Relaxed structures from a DFT study of P on C's site at the stacking fault (4,1) on (0001) in SiC (P63mc); 4H polytype

They can include metastable forms, forms that only their symmetry keeps from distorting, and reference structures, such as a clean host or a free molecule. Many lattices were held, and may come from another functional. Learned potentials proposed many of the starting structures, and made any amorphous part.

A periodic cell with the fault and a point defect at one site (107 C, 1 P and 108 Si atoms, charge +1), relaxed in r2SCAN:
216
Lattice="9.2277 -5.3276 0 0 10.6552 0 0 0 22.6585" pbc="T T T"
Si 4.613 -2.664 0.003
Si 7.689 -2.664 0.003
Si -0.001 0 0.002
Si 3.075 0 0.003
Si 6.151 0 0.002
Si 1.537 2.663 0.003
Si 4.613 2.664 0.003
Si 7.689 2.664 0.003
Si -0.001 5.328 0.003
Si 3.075 5.328 0.001
Si 6.151 5.328 0.003
Si 1.537 7.991 0.003
C 4.613 -2.664 1.893
C 7.689 -2.664 1.894
C -0.001 0 1.893
C 3.075 0 1.894
C 6.151 0 1.891
C 1.537 2.663 1.894
C 4.613 2.664 1.893
C 7.689 2.663 1.893
C -0.001 5.327 1.893
C 3.075 5.327 1.891
C 6.151 5.328 1.893
C 1.537 7.991 1.894
Si 6.15 -3.551 2.513
Si 9.227 -3.552 2.512
Si 1.537 -0.888 2.512
Si 4.614 -0.887 2.511
Si 7.688 -0.888 2.511
Si 3.076 1.776 2.513
Si 6.151 1.775 2.511
Si 1.538 4.44 2.511
Si 4.612 4.44 2.511
Si 7.689 4.439 2.512
Si -0.001 7.102 2.513
Si 3.075 7.102 2.511
C 6.15 -3.551 4.4
C 1.539 -0.889 4.4
C 4.616 -0.888 4.398
C 7.688 -0.886 4.398
C 0 1.778 4.4
C 3.077 1.776 4.4
C 6.151 1.773 4.398
C 1.539 4.441 4.398
C 4.611 4.44 4.398
C 7.688 4.439 4.4
C -0.001 7.102 4.401
C 3.076 7.101 4.398
Si 7.687 -4.439 5.02
Si 3.081 -1.779 5.017
Si 6.152 -1.776 5.026
Si 1.539 0.889 5.02
Si 4.613 0.887 5.026
Si 7.688 0.888 5.026
Si 6.145 3.548 5.017
Si -0.001 3.558 5.017
Si 3.075 3.552 5.026
Si 1.538 6.216 5.026
Si 4.613 6.214 5.026
Si -0.001 8.877 5.02
C 7.688 -4.439 6.916
C 3.089 -1.784 6.909
C 6.154 -1.776 6.924
C 1.539 0.889 6.916
C 4.613 0.886 6.924
C 7.689 0.89 6.924
C 6.139 3.544 6.909
C 0 3.567 6.908
C 3.073 3.552 6.924
C 1.539 6.218 6.924
C 4.615 6.213 6.924
C 0 8.878 6.916
Si 6.151 -3.551 7.54
Si 1.557 -0.899 7.504
Si 4.617 -0.89 7.541
Si 7.689 -0.884 7.541
Si 0 1.798 7.503
Si 3.077 1.776 7.54
Si 6.149 1.774 7.541
Si 1.538 4.443 7.541
Si 4.61 4.438 7.541
Si 7.67 4.428 7.504
Si 0 7.102 7.541
Si 3.079 7.101 7.541
C 6.15 -3.55 9.437
C 1.566 -0.904 9.393
C 4.616 -0.889 9.436
C 7.691 -0.886 9.436
C 0 1.808 9.393
C 3.079 1.777 9.436
C 6.15 1.775 9.436
C 1.538 4.442 9.436
C 4.613 4.438 9.436
C 7.663 4.424 9.393
C 0.001 7.101 9.437
C 3.078 7.103 9.436
Si 0 0 9.802
Si 4.611 -2.662 10.063
Si 7.68 -2.658 10.055
Si 3.087 0.006 10.054
Si 6.152 0 10.059
Si 1.549 2.67 10.054
Si 4.617 2.665 10.063
Si 7.69 2.652 10.055
Si 0 5.324 10.063
Si 3.076 5.328 10.059
Si 6.142 5.333 10.054
Si 1.539 7.98 10.055
P 0 0 11.949
C 4.609 -2.661 11.957
C 7.665 -2.622 11.956
C 3.125 0.001 11.956
C 6.152 0 11.952
C 7.667 2.621 11.956
C 1.564 2.706 11.956
C 4.62 2.667 11.957
C 0.001 5.321 11.957
C 3.077 5.328 11.952
C 6.104 5.328 11.956
C 1.562 7.949 11.956
Si 3.081 -1.778 12.595
Si 6.128 -1.75 12.59
Si 4.649 0.896 12.59
Si 7.68 0.854 12.589
Si 6.148 3.549 12.595
Si 0.001 3.557 12.595
Si 3.101 3.577 12.59
Si 1.549 6.182 12.589
Si 4.58 6.224 12.59
Si 7.485 -4.321 12.672
Si 1.743 1.006 12.672
Si 0.001 8.642 12.673
C 7.664 -4.425 14.518
C 3.076 -1.775 14.477
C 6.146 -1.773 14.478
C 1.564 0.903 14.517
C 4.62 0.892 14.478
C 7.691 0.881 14.478
C 0.001 3.551 14.477
C 3.083 3.555 14.478
C 6.153 3.552 14.477
C 1.538 6.209 14.478
C 4.608 6.22 14.478
C 0 8.85 14.518
Si 6.127 -3.537 15.145
Si 1.547 -0.893 15.121
Si 4.613 -0.883 15.117
Si 7.686 -0.892 15.117
Si 0 1.786 15.121
Si 3.101 1.79 15.145
Si 6.157 1.774 15.117
Si 1.542 4.436 15.117
Si 4.616 4.445 15.117
Si 7.681 4.435 15.121
Si 0 7.075 15.145
Si 3.071 7.102 15.117
C 6.143 -3.547 17.018
C 1.538 -0.888 17.003
C 4.613 -0.885 17.003
C 7.688 -0.89 17.003
C 0 1.776 17.003
C 3.085 1.781 17.018
C 6.155 1.776 17.003
C 1.54 4.437 17.003
C 4.615 4.442 17.003
C 7.69 4.44 17.003
C 0 7.094 17.018
C 3.073 7.104 17.003
Si 7.688 -4.438 17.638
Si 3.076 -1.776 17.637
Si 6.149 -1.772 17.643
Si 1.54 0.889 17.639
Si 4.619 0.888 17.643
Si 7.688 0.884 17.643
Si 0 3.552 17.637
Si 3.079 3.556 17.643
Si 6.152 3.552 17.637
Si 1.54 6.211 17.643
Si 4.609 6.216 17.643
Si 0 8.877 17.638
C 7.689 -4.44 19.524
C 3.076 -1.776 19.523
C 6.151 -1.774 19.527
C 1.538 0.888 19.524
C 4.615 0.888 19.527
C 7.688 0.887 19.527
C 0 3.552 19.523
C 3.076 3.553 19.527
C 6.151 3.552 19.523
C 1.539 6.214 19.527
C 4.612 6.215 19.527
C 0 8.879 19.524
Si 6.151 -3.551 20.15
Si 1.538 -0.888 20.149
Si 0 1.776 20.149
Si 7.689 4.44 20.149
Si 0 7.103 20.15
Si 4.613 -0.888 20.152
Si 7.689 -0.888 20.152
Si 3.076 1.776 20.15
Si 6.152 1.776 20.152
Si 1.538 4.439 20.152
Si 4.614 4.44 20.151
Si 3.075 7.104 20.152
C 6.151 -3.552 22.032
C 1.537 -0.888 22.031
C 4.613 -0.888 22.033
C 7.689 -0.889 22.032
C -0.001 1.776 22.031
C 3.075 1.776 22.032
C 6.151 1.776 22.032
C 1.537 4.439 22.033
C 4.614 4.439 22.032
C 7.689 4.44 22.031
C -0.001 7.103 22.032
C 3.075 7.104 22.032

A periodic cell with the fault and a point defect at one site (107 C, 1 P and 108 Si atoms, charge +1), relaxed in r2SCAN:
216
Lattice="9.2277 -5.3276 0 0 10.6552 0 0 0 22.6585" pbc="T T T"
Si 4.614 -2.665 0.011
Si 7.69 -2.664 0.009
Si 0.001 0 0.009
Si 3.076 0 0.009
Si 6.153 0 0.012
Si 1.539 2.663 0.009
Si 4.614 2.663 0.009
Si 7.691 2.663 0.012
Si 0 5.327 0.012
Si 3.077 5.327 0.012
Si 6.152 5.328 0.011
Si 1.538 7.991 0.009
C 4.615 -2.664 1.898
C 7.691 -2.664 1.897
C 0.001 0 1.897
C 3.077 -0.001 1.897
C 6.153 0 1.899
C 1.539 2.663 1.897
C 4.614 2.663 1.897
C 7.691 2.663 1.898
C 0.001 5.327 1.899
C 3.077 5.327 1.899
C 6.153 5.327 1.898
C 1.539 7.991 1.897
Si 6.153 -3.552 2.52
Si 1.539 -0.888 2.519
Si 4.615 -0.888 2.52
Si 7.691 -0.888 2.52
Si 0.001 1.775 2.519
Si 3.077 1.775 2.519
Si 6.153 1.775 2.52
Si 1.539 4.439 2.52
Si 4.615 4.439 2.52
Si 7.691 4.439 2.52
Si 0.001 7.103 2.52
Si 3.077 7.103 2.52
C 6.153 -3.553 4.404
C 1.539 -0.889 4.404
C 4.615 -0.889 4.404
C 7.691 -0.888 4.404
C 0.001 1.775 4.404
C 3.077 1.775 4.404
C 6.153 1.775 4.404
C 1.539 4.44 4.404
C 4.615 4.439 4.404
C 7.69 4.439 4.404
C 0.001 7.103 4.404
C 3.077 7.103 4.404
Si 7.69 -4.44 5.029
Si 3.077 -1.777 5.03
Si 6.154 -1.777 5.029
Si 1.539 0.887 5.029
Si 4.616 0.887 5.03
Si 7.691 0.887 5.031
Si 0.001 3.552 5.029
Si 3.077 3.552 5.029
Si 6.151 3.55 5.029
Si 1.539 6.217 5.029
Si 4.615 6.215 5.031
Si 0 8.878 5.03
C 3.078 -1.777 6.922
C 6.157 -1.779 6.921
C 1.539 0.887 6.922
C 4.616 0.886 6.922
C 7.691 0.887 6.926
C 6.148 3.549 6.921
C 0.001 3.553 6.922
C 3.076 3.553 6.922
C 1.539 6.22 6.921
C 4.615 6.215 6.926
C 7.689 6.214 6.922
C -0.001 8.878 6.922
Si 6.153 -3.553 7.543
Si 4.621 -0.892 7.533
Si 7.692 -0.889 7.543
Si -0.001 1.776 7.535
Si 3.078 1.776 7.535
Si 6.152 1.774 7.543
Si 1.539 4.446 7.533
Si 4.613 4.439 7.543
Si 7.684 4.436 7.533
Si 0 7.104 7.543
Si 3.077 7.104 7.543
Si 1.539 9.765 7.535
C 9.227 -3.551 9.427
C 4.627 -0.896 9.419
C 7.693 -0.889 9.436
C 3.078 1.776 9.427
C 6.151 1.773 9.436
C 4.612 4.439 9.436
C 7.677 4.432 9.419
C 1.538 4.454 9.419
C -0.001 7.105 9.436
C 3.077 7.105 9.436
C 6.154 7.101 9.436
C 1.538 9.765 9.427
Si 3.096 -0.012 10.017
Si 1.538 2.686 10.017
Si 9.208 5.316 10.017
Si 4.617 -2.666 10.054
Si 7.689 -2.664 10.054
Si 6.155 -0.002 10.054
Si 4.615 2.664 10.054
Si 7.687 2.661 10.055
Si 0 5.331 10.055
Si 3.076 5.331 10.055
Si 6.149 5.325 10.054
Si 1.538 7.99 10.054
C 3.104 -0.016 11.907
C 1.538 2.696 11.906
C 9.2 5.311 11.907
C 4.616 -2.664 11.95
C 7.688 -2.663 11.952
C 6.153 -0.002 11.95
C 4.616 2.665 11.952
C 7.688 2.663 11.95
C 0.001 5.33 11.95
C 3.075 5.329 11.95
C 6.15 5.326 11.95
C 1.538 7.989 11.952
Si 1.538 0.888 12.31
Si 7.679 -4.435 12.568
Si 6.149 -1.774 12.578
Si 9.218 -1.77 12.568
Si 4.625 0.893 12.568
Si 7.69 0.888 12.572
Si 3.086 3.558 12.568
Si 6.155 3.553 12.578
Si 1.538 6.212 12.578
Si 4.614 6.215 12.572
Si 0 8.867 12.568
Si 3.077 8.867 12.568
C 6.146 -1.773 14.473
C 9.203 -1.734 14.47
P 1.538 0.887 14.454
C 4.663 0.888 14.47
C 7.69 0.888 14.463
C 9.204 3.509 14.47
C 3.101 3.593 14.47
C 6.158 3.555 14.473
C 1.538 6.209 14.473
C 4.614 6.215 14.463
C 7.641 6.216 14.47
C 3.1 8.837 14.47
Si 4.617 -0.89 15.118
Si 7.667 -0.861 15.107
Si 9.216 1.742 15.107
Si 6.187 1.782 15.107
Si 1.538 4.443 15.118
Si 7.687 4.438 15.118
Si 4.637 4.467 15.107
Si 3.088 7.07 15.107
Si 6.117 7.109 15.107
Si 9.023 -3.434 15.189
Si 3.28 1.894 15.189
Si 1.538 9.531 15.189
C 9.202 -3.537 17.038
C 4.611 -0.886 17.007
C 7.686 -0.884 17
C 3.103 1.791 17.038
C 6.158 1.777 17
C 9.227 1.77 17
C 1.538 4.436 17.007
C 4.618 4.444 17
C 7.693 4.441 17.006
C 3.078 7.097 17
C 6.146 7.105 17
C 1.538 9.736 17.038
Si 6.151 -1.775 17.64
Si 1.538 0.888 17.628
Si 7.69 0.888 17.642
Si 6.153 3.552 17.64
Si 1.538 6.214 17.64
Si 4.614 6.215 17.642
Si 9.222 -1.758 17.658
Si 4.633 0.884 17.658
Si 9.215 3.538 17.658
Si 3.082 3.569 17.658
Si 7.672 6.211 17.658
Si 3.089 8.865 17.658
C 3.081 -1.779 19.536
C 6.154 -1.777 19.527
C 1.538 0.887 19.515
C 4.62 0.885 19.536
C 7.69 0.887 19.527
C 9.223 3.548 19.536
C 0 3.557 19.536
C 3.077 3.557 19.536
C 6.151 3.551 19.527
C 1.538 6.217 19.527
C 4.614 6.215 19.527
C 7.685 6.212 19.536
Si 6.15 -3.551 20.159
Si 4.618 -0.891 20.162
Si 7.688 -0.886 20.159
Si -0.001 1.776 20.154
Si 3.078 1.776 20.154
Si 6.155 1.776 20.159
Si 1.539 4.444 20.162
Si 4.616 4.441 20.159
Si 7.686 4.437 20.162
Si 0 7.1 20.159
Si 3.077 7.101 20.159
Si 1.538 9.765 20.154
C 6.152 -3.552 22.038
C 1.539 -0.888 22.033
C 4.615 -0.889 22.039
C 7.69 -0.888 22.038
C 0.001 1.775 22.033
C 3.076 1.775 22.033
C 6.153 1.776 22.038
C 1.539 4.44 22.039
C 4.615 4.44 22.038
C 7.69 4.439 22.039
C 0 7.102 22.038
C 3.077 7.102 22.038

A periodic cell with the fault and a point defect at one site (107 C, 1 P and 108 Si atoms, charge +1), relaxed in r2SCAN:
216
Lattice="9.2277 -5.3276 0 0 10.6552 0 0 0 22.6585" pbc="T T T"
C 7.687 -2.662 1.887
C 0 0 1.888
C 3.076 -0.001 1.889
C 6.151 0 1.888
C 9.225 0.001 1.887
C 1.537 2.664 1.889
C 4.614 2.664 1.889
C 7.692 2.666 1.887
C 3.076 5.328 1.888
C 6.154 5.329 1.887
C 1.538 7.989 1.887
C 4.613 7.988 1.887
Si 6.151 -3.552 2.507
Si 9.223 -3.55 2.5
Si 4.614 -0.893 2.5
Si 7.689 -0.887 2.507
Si 3.076 1.776 2.503
Si 6.156 1.778 2.5
Si 1.534 4.443 2.5
Si 4.617 4.443 2.5
Si 7.69 4.44 2.507
Si 0 7.103 2.507
Si 3.076 7.102 2.507
Si 1.537 9.763 2.5
C 6.151 -3.552 4.399
C 9.219 -3.549 4.388
C 4.615 -0.897 4.388
C 7.688 -0.888 4.399
C 3.075 1.776 4.403
C 6.16 1.779 4.388
C 1.53 4.445 4.388
C 4.62 4.445 4.388
C 7.69 4.44 4.399
C -0.001 7.103 4.399
C 3.075 7.103 4.399
C 1.536 9.758 4.388
Si 6.153 -1.779 5.024
Si 9.225 -1.775 5.021
Si 1.515 0.875 4.989
Si 4.636 0.875 4.988
Si 7.692 0.887 5.024
Si 9.225 3.549 5.024
Si 3.075 3.577 4.989
Si 6.153 3.553 5.021
Si 1.536 6.219 5.024
Si 4.614 6.219 5.024
Si 7.686 6.215 5.024
Si 3.075 8.877 5.021
C 6.152 -1.778 6.924
C 9.225 -1.775 6.923
C 1.509 0.871 6.882
C 4.642 0.871 6.882
C 7.691 0.888 6.924
C 3.075 3.585 6.882
C 6.154 3.553 6.923
C 9.226 3.55 6.924
C 1.537 6.217 6.924
C 4.614 6.217 6.924
C 7.687 6.215 6.924
C 3.075 8.877 6.923
Si 3.076 1.776 7.272
Si 6.151 -3.552 7.545
Si 9.217 -3.546 7.541
Si 4.614 -0.9 7.541
Si 7.686 -0.886 7.548
Si 6.162 1.782 7.541
Si 1.527 4.446 7.541
Si 4.624 4.446 7.541
Si 7.693 4.442 7.548
Si -0.001 7.103 7.545
Si 3.075 7.099 7.548
Si 1.537 9.755 7.541
C 6.151 -3.552 9.438
C 9.178 -3.551 9.441
C 4.637 -0.931 9.441
C 7.684 -0.885 9.441
P 3.075 1.775 9.423
C 6.2 1.777 9.441
C 7.695 4.443 9.441
C 1.512 4.481 9.441
C 4.639 4.481 9.441
C 0 7.103 9.438
C 3.076 7.097 9.441
C 1.514 9.724 9.441
Si 7.655 -2.656 10.075
Si 6.156 -0.002 10.08
Si 9.203 0.025 10.075
Si 7.724 2.672 10.075
Si 3.076 5.332 10.08
Si 9.224 5.325 10.08
Si 6.176 5.353 10.075
Si 1.528 7.957 10.075
Si 4.623 7.958 10.075
Si 3.076 -0.235 10.157
Si 1.335 2.781 10.157
Si 4.816 2.78 10.157
C 7.684 -2.66 11.964
C 0.001 0 11.962
C 3.076 -0.029 12.003
C 6.151 0 11.962
C 9.221 0.003 11.964
C 1.513 2.678 12.003
C 4.639 2.678 12.003
C 7.696 2.668 11.964
C 3.076 5.327 11.962
C 6.158 5.33 11.964
C 1.539 7.984 11.964
C 4.613 7.984 11.964
Si 7.692 -4.435 12.597
Si 6.147 -1.777 12.597
Si 9.203 -1.762 12.625
Si 1.529 0.883 12.602
Si 4.623 0.882 12.602
Si 7.688 0.893 12.597
Si 3.076 3.562 12.602
Si 6.176 3.566 12.625
Si 1.535 6.211 12.597
Si 4.617 6.212 12.597
Si 0.005 8.878 12.597
Si 3.076 8.851 12.625
C 7.692 -4.438 14.478
C 6.15 -1.775 14.478
C 9.219 -1.771 14.494
C 1.538 0.888 14.479
C 4.614 0.888 14.48
C 7.688 0.889 14.478
C 3.076 3.552 14.48
C 6.161 3.557 14.494
C 1.538 6.213 14.478
C 4.615 6.213 14.478
C 0.003 8.88 14.478
C 3.076 8.869 14.494
Si 6.152 -3.552 15.113
Si 9.227 -3.551 15.116
Si 4.614 -0.89 15.116
Si 7.683 -0.884 15.12
Si 3.076 1.776 15.113
Si 6.154 1.777 15.116
Si 1.537 4.44 15.116
Si 4.616 4.44 15.116
Si 7.697 4.443 15.12
Si 0 7.103 15.113
Si 3.076 7.096 15.12
Si 1.538 9.765 15.116
C 6.152 -3.552 16.999
C 1.539 -0.888 17.001
C 4.614 -0.888 17.001
C 7.688 -0.887 17.004
C 0.001 1.776 17.001
C 3.076 1.776 16.999
C 6.152 1.776 17.001
C 1.539 4.439 17.001
C 4.614 4.439 17.001
C 7.693 4.441 17.004
C 0.001 7.103 16.999
C 3.076 7.1 17.003
Si 7.691 -4.439 17.632
Si 3.076 -1.777 17.631
Si 6.151 -1.776 17.632
Si 1.539 0.888 17.631
Si 4.614 0.888 17.631
Si 7.69 0.889 17.632
Si 0 3.552 17.631
Si 3.077 3.551 17.631
Si 6.153 3.552 17.631
Si 1.538 6.215 17.632
Si 4.615 6.215 17.632
Si 0.001 8.879 17.632
C 7.69 -4.439 19.52
C 3.076 -1.776 19.519
C 6.152 -1.776 19.52
C 1.538 0.888 19.52
C 4.614 0.888 19.52
C 7.69 0.888 19.52
C 0 3.552 19.519
C 3.076 3.552 19.52
C 6.152 3.552 19.519
C 1.538 6.215 19.52
C 4.615 6.215 19.52
C 0.001 8.879 19.52
Si 6.152 -3.552 20.142
Si 1.538 -0.888 20.142
Si 4.614 -0.888 20.142
Si 7.69 -0.888 20.141
Si 0 1.776 20.142
Si 3.076 1.776 20.142
Si 6.152 1.776 20.142
Si 1.538 4.439 20.142
Si 4.614 4.439 20.142
Si 7.69 4.44 20.141
Si 0 7.103 20.142
Si 3.076 7.103 20.141
C 6.152 -3.552 22.026
C 1.538 -0.888 22.027
C 4.614 -0.888 22.027
C 7.689 -0.888 22.026
C 0 1.776 22.027
C 3.076 1.776 22.027
C 6.152 1.776 22.027
C 1.537 4.44 22.027
C 4.614 4.44 22.027
C 7.69 4.44 22.026
C 0 7.103 22.026
C 3.076 7.103 22.026
Si 7.688 -2.663 22.653
Si 0 0 22.653
Si 3.076 0 22.653
Si 6.152 0 22.653
Si 9.226 0.001 22.653
Si 1.538 2.664 22.653
Si 4.614 2.664 22.653
Si 7.691 2.665 22.652
Si 3.076 5.328 22.653
Si 6.153 5.328 22.653
Si 1.538 7.99 22.653
Si 4.614 7.99 22.652

A periodic cell with the fault and a point defect at one site (107 C, 1 P and 108 Si atoms, charge +1), relaxed in r2SCAN:
216
Lattice="9.2277 -5.3276 0 0 10.6552 0 0 0 22.6585" pbc="T T T"
Si 7.686 -2.662 0.02
Si 3.076 -0.003 0.014
Si 6.154 -0.002 0.017
Si 9.224 0.001 0.02
Si 1.537 2.664 0.014
Si 4.616 2.664 0.014
Si 7.694 2.666 0.02
Si 3.076 5.329 0.017
Si 6.156 5.329 0.02
Si 9.226 5.326 0.017
Si 1.539 7.986 0.02
Si 4.614 7.986 0.02
C 7.688 -2.663 1.904
C 0 -0.001 1.902
C 3.076 0 1.9
C 6.152 -0.001 1.902
C 9.226 0 1.904
C 1.539 2.663 1.9
C 4.613 2.663 1.9
C 7.691 2.664 1.904
C 3.076 5.327 1.902
C 6.154 5.328 1.904
C 1.538 7.989 1.904
C 4.614 7.989 1.904
Si 6.152 -3.552 2.529
Si 4.614 -0.889 2.526
Si 7.689 -0.888 2.529
Si 0 1.775 2.526
Si 3.076 1.775 2.526
Si 6.152 1.775 2.526
Si 1.538 4.439 2.526
Si 4.614 4.439 2.526
Si 7.691 4.439 2.529
Si 0 7.103 2.529
Si 3.076 7.102 2.529
Si 1.538 9.766 2.526
C 6.152 -3.552 4.41
C 1.538 -0.889 4.408
C 4.614 -0.889 4.408
C 7.689 -0.888 4.41
C 0 1.775 4.408
C 3.076 1.775 4.407
C 6.152 1.775 4.408
C 1.538 4.439 4.408
C 4.614 4.439 4.408
C 7.69 4.439 4.41
C 0 7.103 4.41
C 3.076 7.103 4.41
Si 7.689 -4.44 5.038
Si 3.076 -1.776 5.037
Si 6.152 -1.777 5.038
Si 1.538 0.887 5.037
Si 4.614 0.887 5.037
Si 7.69 0.887 5.038
Si 0 3.551 5.037
Si 3.076 3.551 5.037
Si 6.151 3.551 5.037
Si 1.538 6.215 5.038
Si 4.614 6.215 5.038
Si 0 8.879 5.038
C 3.076 -1.775 6.926
C 6.152 -1.777 6.929
C 1.537 0.887 6.927
C 4.614 0.887 6.927
C 7.69 0.887 6.929
C 0.001 3.55 6.926
C 3.076 3.552 6.927
C 6.151 3.551 6.926
C 1.538 6.216 6.929
C 4.613 6.216 6.929
C 7.689 6.215 6.929
C -0.001 8.878 6.929
Si 6.151 -3.552 7.55
Si 4.614 -0.889 7.546
Si 7.692 -0.89 7.546
Si -0.001 1.775 7.546
Si 3.076 1.775 7.545
Si 6.152 1.775 7.546
Si 1.538 4.44 7.546
Si 4.614 4.44 7.546
Si 7.687 4.438 7.547
Si 0 7.103 7.55
Si 3.076 7.105 7.546
Si 1.537 9.766 7.546
C 6.152 -3.552 9.439
C 9.227 -3.554 9.434
C 4.615 -0.889 9.433
C 7.694 -0.891 9.433
C 3.076 1.775 9.433
C 6.153 1.774 9.433
C 1.539 4.441 9.433
C 4.613 4.44 9.433
C 7.685 4.436 9.433
C 0 7.103 9.439
C 3.076 7.108 9.433
C 1.536 9.766 9.434
Si 3.076 -0.002 10.048
Si 6.158 -0.004 10.047
Si 1.536 2.664 10.048
Si 4.615 2.664 10.048
Si 3.076 5.334 10.047
Si 9.222 5.323 10.047
Si 4.614 -2.663 10.058
Si 7.691 -2.666 10.058
Si 7.689 2.662 10.058
Si 0.002 5.326 10.058
Si 6.15 5.326 10.058
Si 1.538 7.993 10.058
C 3.076 -0.002 11.939
C 6.165 -0.008 11.933
C 1.537 2.664 11.939
C 4.615 2.664 11.939
C 3.076 5.342 11.933
C 9.215 5.319 11.933
C 4.615 -2.661 11.951
C 7.693 -2.667 11.951
C 7.687 2.661 11.952
C 0.004 5.326 11.951
C 6.149 5.326 11.951
C 1.538 7.994 11.952
Si 1.519 0.876 12.529
Si 4.633 0.876 12.529
Si 3.076 3.573 12.529
Si 3.076 -1.775 12.571
Si 6.157 -1.778 12.568
Si 7.694 0.884 12.568
Si 9.224 3.549 12.568
Si 0.002 3.55 12.571
Si 6.151 3.55 12.571
Si 1.539 6.22 12.568
Si 4.614 6.22 12.568
Si 7.686 6.212 12.568
C 1.512 0.872 14.415
C 4.641 0.872 14.415
C 3.076 3.582 14.415
C 3.076 -1.773 14.471
C 6.158 -1.777 14.463
C 7.693 0.883 14.463
C 0.004 3.549 14.471
C 6.149 3.549 14.471
C 9.223 3.55 14.463
C 1.541 6.22 14.463
C 4.612 6.22 14.463
C 7.687 6.211 14.463
Si 3.076 1.775 14.829
Si 6.152 -3.552 15.089
Si 9.219 -3.556 15.086
Si 4.622 -0.895 15.086
Si 7.693 -0.89 15.097
Si 6.161 1.772 15.086
Si 1.537 4.449 15.086
Si 4.616 4.449 15.086
Si 7.687 4.437 15.097
Si 0.001 7.103 15.089
Si 3.077 7.106 15.097
Si 1.531 9.76 15.086
C 6.152 -3.552 16.986
C 9.18 -3.557 16.992
C 4.642 -0.928 16.992
C 7.698 -0.893 16.996
P 3.076 1.775 16.982
C 6.2 1.771 16.992
C 7.683 4.435 16.996
C 1.518 4.482 16.992
C 4.635 4.482 16.992
C 0.001 7.103 16.986
C 3.077 7.111 16.996
C 1.511 9.727 16.992
Si 3.076 -1.777 17.637
Si 6.177 -1.803 17.63
Si 7.726 0.88 17.63
Si 9.204 3.524 17.63
Si 0 3.551 17.637
Si 6.152 3.551 17.637
Si 1.527 6.249 17.63
Si 4.626 6.249 17.63
Si 7.655 6.207 17.63
Si 1.333 0.768 17.715
Si 4.82 0.769 17.715
Si 3.077 3.788 17.715
C 3.076 -1.772 19.528
C 6.157 -1.781 19.523
C 7.697 0.885 19.523
C 0.005 3.549 19.528
C 6.148 3.549 19.528
C 9.223 3.546 19.523
C 1.537 6.221 19.523
C 4.616 6.221 19.523
C 7.684 6.213 19.523
C 1.512 0.872 19.563
C 4.641 0.872 19.563
C 3.077 3.582 19.563
Si 3.076 1.775 20.148
Si 6.152 -3.552 20.16
Si 9.209 -3.549 20.176
Si 4.621 -0.907 20.176
Si 7.692 -0.89 20.157
Si 6.171 1.779 20.176
Si 7.689 4.438 20.157
Si 1.526 4.454 20.176
Si 4.627 4.454 20.176
Si 0.001 7.103 20.16
Si 3.077 7.105 20.157
Si 1.532 9.748 20.176
C 6.152 -3.553 22.04
C 9.222 -3.55 22.047
C 4.615 -0.895 22.047
C 7.69 -0.888 22.037
C 3.076 1.775 22.028
C 6.158 1.777 22.047
C 1.534 4.443 22.047
C 4.619 4.443 22.047
C 7.691 4.439 22.037
C 0 7.103 22.04
C 3.076 7.102 22.037
C 1.537 9.761 22.047
